Relaxed structures: Pm-3m SrTiO3(110) on Pmc21 ScAlN2(110) [wurtzite (10-10)]

3 cells of SrTiO3(110) on 2 of ScAlN2(110), with [1-11] along [1-10]; the film is strained by +3.2% and +0.4% in the plane and −1.0% along its normal. The learned potential PET-MAD placed the film on the substrate, for up to three pairs of terminations. DFT then relaxed up to 6 Å on each side of the interface, with the rest of the substrate held and the rest of the film rigid, and the same atoms of each slab alone.

The interface (28 Al, 56 N, 63 O, 28 Sc, 21 Sr and 21 Ti atoms), relaxed in r2SCAN+rVV10:
217
Lattice="0 6.7844 0 -9.8678 0 0 0 0 51.84" pbc="T T F"
Sc -7.352 4.677 6.707
Sc -2.418 4.677 6.707
N -5.464 1.122 6.824
N -0.53 1.122 6.824
N -5.371 4.73 6.866
N -0.437 4.73 6.866
Al -7.2 1.223 7.188
Al -2.266 1.223 7.188
N -7.933 6.409 7.639
N -2.999 6.409 7.639
Sc -4.944 2.88 7.697
Sc -0.011 2.88 7.697
Al -9.832 6.357 7.672
Al -4.899 6.357 7.672
N -7.704 2.896 7.801
N -2.77 2.896 7.801
N -5.261 6.376 9.635
N -0.327 6.376 9.635
N -5.431 2.754 9.725
N -0.498 2.754 9.725
Al -7.301 2.873 9.719
Al -2.368 2.873 9.719
Sc -7.413 6.293 9.667
Sc -2.479 6.293 9.667
N -7.898 1.298 10.529
N -2.964 1.298 10.529
Al -9.79 1.21 10.599
Al -4.856 1.21 10.599
Sc -4.944 4.517 10.642
Sc -0.01 4.517 10.642
N -7.71 4.477 10.686
N -2.776 4.477 10.686
Sc -7.404 1.184 12.527
N -5.242 1.225 12.503
Sc -2.47 1.184 12.527
N -0.308 1.225 12.503
N -5.431 4.391 12.63
N -0.497 4.391 12.63
Al -7.309 4.495 12.572
Al -2.375 4.495 12.572
N -7.898 2.951 13.439
N -2.964 2.951 13.439
Al -9.776 2.847 13.497
Al -4.842 2.847 13.497
Sc -4.937 6.158 13.543
Sc -0.003 6.158 13.543
N -7.709 6.117 13.566
N -2.775 6.117 13.566
Sc -7.404 2.81 15.423
Sc -2.47 2.81 15.423
N -5.242 2.852 15.4
N -0.308 2.852 15.4
N -5.431 6.018 15.527
N -0.497 6.018 15.527
Al -7.309 6.121 15.468
Al -2.375 6.121 15.468
N -7.898 4.577 16.336
N -2.964 4.577 16.336
Sc -4.937 1 16.439
Sc -0.003 1 16.439
Al -9.776 4.473 16.394
Al -4.842 4.473 16.394
N -7.709 0.959 16.463
N -2.775 0.959 16.463
Sc -7.404 4.436 18.319
Sc -2.47 4.436 18.319
N -5.242 4.478 18.296
N -0.308 4.478 18.296
N -5.431 0.86 18.423
N -0.497 0.86 18.423
Al -7.309 0.963 18.365
Al -2.375 0.963 18.365
N -7.898 6.203 19.232
N -2.964 6.203 19.232
Sc -4.937 2.627 19.335
Sc -0.003 2.627 19.335
Al -9.776 6.1 19.29
Al -4.842 6.1 19.29
N -7.709 2.585 19.359
N -2.775 2.585 19.359
Al -7.296 2.596 21.21
Sc -2.488 6.047 21.24
N -5.252 6.051 21.197
N -0.303 6.071 21.2
N -5.406 2.521 21.307
N -0.526 2.53 21.281
Al -2.402 2.585 21.277
Sc -7.445 6.013 21.273
N -7.891 1.058 22.019
Al -4.809 0.924 22.097
Al -9.777 0.968 22.069
N -2.932 1.026 22.158
N -7.78 4.085 22.317
Sc -4.929 4.234 22.308
N -2.797 4.198 22.323
Sc -0.097 4.237 22.29
N -5.254 0.994 23.9
N -0.263 1.101 23.896
Sc -7.377 1.213 23.97
Sc -2.5 0.944 24.236
Al -7.369 4.297 24.178
Al -2.481 4.308 24.329
N -0.575 4.266 24.335
N -5.524 4.039 24.364
N -7.599 6.106 24.549
Sc -9.637 6.116 24.918
Al -4.781 2.437 24.974
Al -0.076 2.593 25.023
Sc -5.22 6.019 25.07
N -3.041 5.921 25.186
N -2.967 2.737 25.258
N -8.153 3.094 25.59
O -0.579 1.45 26.408
O -5.424 1.63 26.508
O -9.149 5.788 26.816
O -5.866 5.796 27.066
Ti -8.395 4.168 27.228
Sr -8.036 1.012 27.605
Ti -1.584 2.21 27.732
Sr -1.631 5.757 27.671
Ti -4.845 0.369 27.804
O -0.127 3.562 27.823
Sr -4.822 3.684 27.777
O -3.132 1.174 27.895
O -7.28 3.438 28.646
O -2.508 3.591 28.917
O -4.03 5.799 29.027
O -5.863 1.082 29.128
O -0.78 1.241 29.075
O -8.805 5.815 29.323
O -4.98 3.521 30.343
Ti -9.681 0.129 30.413
Ti -6.534 2.453 30.413
Sr -9.781 3.551 30.397
Ti -3.152 4.722 30.373
O -1.593 5.767 30.42
Sr -3.143 1.281 30.511
O -8.242 1.411 30.462
Sr -6.49 5.775 30.463
O -7.405 3.653 31.654
O -4.11 5.844 31.747
O -0.857 1.332 31.799
O -5.772 1.358 31.796
O -2.488 3.556 31.754
O -9.037 5.902 31.918
Ti -4.89 0.17 33.146
Sr -8.179 1.301 33.146
O -3.245 1.301 33.146
Ti -1.601 2.432 33.146
O -9.824 3.562 33.146
Sr -4.89 3.562 33.146
Ti -8.179 4.693 33.146
O -6.535 5.824 33.146
Sr -1.601 5.824 33.146
O -5.712 1.301 34.512
O -0.778 1.301 34.512
O -7.357 3.562 34.512
O -2.423 3.562 34.512
O -9.002 5.824 34.512
O -4.068 5.824 34.512
Ti -9.824 0.17 35.878
O -8.179 1.301 35.878
Sr -3.245 1.301 35.878
Ti -6.535 2.432 35.878
Sr -9.824 3.562 35.878
O -4.89 3.562 35.878
Ti -3.245 4.693 35.878
Sr -6.535 5.824 35.878
O -1.601 5.824 35.878
O -5.712 1.301 37.245
O -0.778 1.301 37.245
O -7.357 3.562 37.245
O -2.423 3.562 37.245
O -9.002 5.824 37.245
O -4.068 5.824 37.245
Ti -4.89 0.17 38.611
Sr -8.179 1.301 38.611
O -3.245 1.301 38.611
Ti -1.601 2.432 38.611
O -9.824 3.562 38.611
Sr -4.89 3.562 38.611
Ti -8.179 4.693 38.611
O -6.535 5.824 38.611
Sr -1.601 5.824 38.611
O -5.712 1.301 39.977
O -0.778 1.301 39.977
O -7.357 3.562 39.977
O -2.423 3.562 39.977
O -9.002 5.824 39.977
O -4.068 5.824 39.977
O -8.151 1.301 41.343
Sr -3.301 1.3 41.306
O -4.862 3.562 41.343
Sr -0.012 3.562 41.306
Sr -6.591 5.823 41.306
O -1.573 5.824 41.343
Ti -0.051 0.174 41.355
Ti -6.629 2.436 41.355
Ti -3.34 4.697 41.355
O -5.593 1.125 42.532
O -2.304 3.387 42.532
O -8.882 5.648 42.532
O -0.606 1.116 42.87
O -7.184 3.377 42.87
O -3.895 5.639 42.87
Ti -5.081 0.336 44.068
O -3.132 1.179 44.141
Sr -8.207 1.325 44.063
Ti -1.792 2.597 44.068
O -9.71 3.44 44.141
Sr -4.917 3.586 44.063
Ti -8.37 4.859 44.068
O -6.421 5.702 44.141
Sr -1.628 5.848 44.063
O -5.836 1.499 45.119
O -2.546 3.761 45.119
O -9.125 6.022 45.119

The strained slab of Pm-3m SrTiO3(110) alone (63 O, 21 Sr and 21 Ti atoms), relaxed in r2SCAN+rVV10:
105
Lattice="0 6.7844 0 -9.8678 0 0 0 0 32" pbc="T T F"
O -5.772 1.442 6.779
O -2.483 3.704 6.779
O -9.062 5.965 6.779
Ti -5.013 0.291 7.841
O -3.091 1.147 7.78
Sr -8.148 1.28 7.791
Ti -1.723 2.552 7.841
O -9.669 3.408 7.779
Sr -4.859 3.541 7.791
Ti -8.302 4.814 7.841
O -6.381 5.669 7.779
Sr -1.57 5.803 7.791
O -0.548 1.057 8.963
O -7.126 3.319 8.963
O -3.837 5.58 8.963
O -5.531 1.075 9.382
O -2.242 3.337 9.382
O -8.821 5.598 9.382
Ti -0.011 0.147 10.508
O -8.101 1.263 10.518
Ti -6.59 2.408 10.508
O -4.811 3.525 10.518
Ti -3.301 4.67 10.508
O -1.522 5.786 10.518
Sr -3.255 1.276 10.575
Sr -9.833 3.538 10.575
Sr -6.544 5.799 10.575
O -0.774 1.32 11.81
O -7.353 3.582 11.81
O -4.064 5.843 11.81
O -5.693 1.325 11.964
O -2.404 3.587 11.964
O -8.982 5.848 11.964
Ti -4.877 0.166 13.256
Sr -8.166 1.297 13.256
O -3.232 1.297 13.256
Ti -1.587 2.428 13.256
O -9.81 3.558 13.256
Sr -4.877 3.558 13.256
Ti -8.166 4.689 13.256
O -6.521 5.82 13.256
Sr -1.587 5.82 13.256
O -5.699 1.297 14.622
O -0.765 1.297 14.622
O -7.343 3.558 14.622
O -2.41 3.558 14.622
O -8.988 5.82 14.622
O -4.054 5.82 14.622
Ti -9.81 0.166 15.988
O -8.166 1.297 15.988
Sr -3.232 1.297 15.988
Ti -6.521 2.428 15.988
Sr -9.81 3.558 15.988
O -4.877 3.558 15.988
Ti -3.232 4.689 15.988
Sr -6.521 5.82 15.988
O -1.587 5.82 15.988
O -5.699 1.297 17.355
O -0.765 1.297 17.355
O -7.343 3.558 17.355
O -2.41 3.558 17.355
O -8.988 5.82 17.355
O -4.054 5.82 17.355
Ti -4.877 0.166 18.721
Sr -8.166 1.297 18.721
O -3.232 1.297 18.721
Ti -1.587 2.428 18.721
O -9.81 3.558 18.721
Sr -4.877 3.558 18.721
Ti -8.166 4.689 18.721
O -6.521 5.82 18.721
Sr -1.587 5.82 18.721
O -5.699 1.297 20.087
O -0.765 1.297 20.087
O -7.343 3.558 20.087
O -2.41 3.558 20.087
O -8.988 5.82 20.087
O -4.054 5.82 20.087
Sr -3.288 1.296 21.416
Sr -9.867 3.558 21.416
Sr -6.577 5.819 21.416
Ti -0.037 0.17 21.465
O -8.138 1.296 21.453
Ti -6.616 2.432 21.465
O -4.849 3.558 21.453
Ti -3.326 4.693 21.465
O -1.559 5.819 21.453
O -5.58 1.121 22.642
O -2.29 3.382 22.642
O -8.869 5.644 22.642
O -0.592 1.111 22.98
O -7.171 3.373 22.98
O -3.882 5.634 22.98
Ti -5.067 0.332 24.178
Sr -8.193 1.321 24.173
Ti -1.778 2.593 24.178
Sr -4.904 3.582 24.173
Ti -8.357 4.855 24.178
Sr -1.615 5.843 24.173
O -3.119 1.174 24.251
O -9.697 3.436 24.251
O -6.408 5.697 24.251
O -5.822 1.495 25.229
O -2.533 3.756 25.229
O -9.112 6.018 25.229
